Relaxed surfaces of SiTe3La4 (Pm-3m)

Miller indices refer to the conventional cell with roughly a = 6.4 Å. A slab's termination, or an adsorbate's site, needn't be the most stable one. Unless it was free, the lattice is the bulk crystal's, which may come from another functional.

A (100) slab (8 La, 2 Si and 6 Te atoms), relaxed in RPBE with the first 8 atoms held:
16
Lattice="6.485 0 0 0 6.485 0 0 0 25.3675" pbc="T T F"
Te 3.242 3.242 6.349
Si 0 0 6.73
La 3.242 0 6.67
La 0 3.242 6.67
La 0 0 9.812
Te 3.242 0 9.812
Te 0 3.242 9.812
La 3.242 3.242 9.812
Si 0 0 12.991
Te 3.242 3.242 12.993
La 3.242 0 13.074
La 0 3.242 13.074
La 0 0 15.906
La 3.242 3.242 16.097
Te 3.242 0 16.506
Te 0 3.242 16.506

A (100) slab with N added as an adsorbate (8 La, 1 N, 2 Si and 6 Te atoms), relaxed in RPBE with the first 8 atoms held:
17
Lattice="6.485 0 0 0 6.485 0 0 0 25.3675" pbc="T T F"
Te 3.242 0 6.355
Te 0 3.242 6.355
La 3.242 3.242 6.721
La 0 0 6.917
Si 0 0 9.812
La 3.242 0 9.812
La 0 3.242 9.812
Te 3.242 3.242 9.812
La 6.469 0.016 12.928
La 3.274 3.211 13.014
Te 0.023 3.253 13.077
Te 3.232 6.462 13.077
Si 6.336 0.149 16.227
Te 3.379 3.106 16.315
La 0.103 3.555 16.32
La 2.93 6.382 16.32
N 0.967 5.518 17.056

A (100) slab (8 La, 2 Si and 6 Te atoms), relaxed in RPBE with the first 8 atoms held:
16
Lattice="6.485 0 0 0 6.485 0 0 0 25.3675" pbc="T T F"
Te 3.242 0 6.355
Te 0 3.242 6.355
La 3.242 3.242 6.721
La 0 0 6.917
Si 0 0 9.812
La 3.242 0 9.812
La 0 3.242 9.812
Te 3.242 3.242 9.812
Te 3.244 0.008 13.038
Te 6.477 3.241 13.038
La 3.235 3.25 13.019
La 0.002 6.483 13.01
Si 0.012 6.473 16.118
La 3.231 0.001 16.175
La -0.001 3.254 16.175
Te 3.243 3.242 16.501
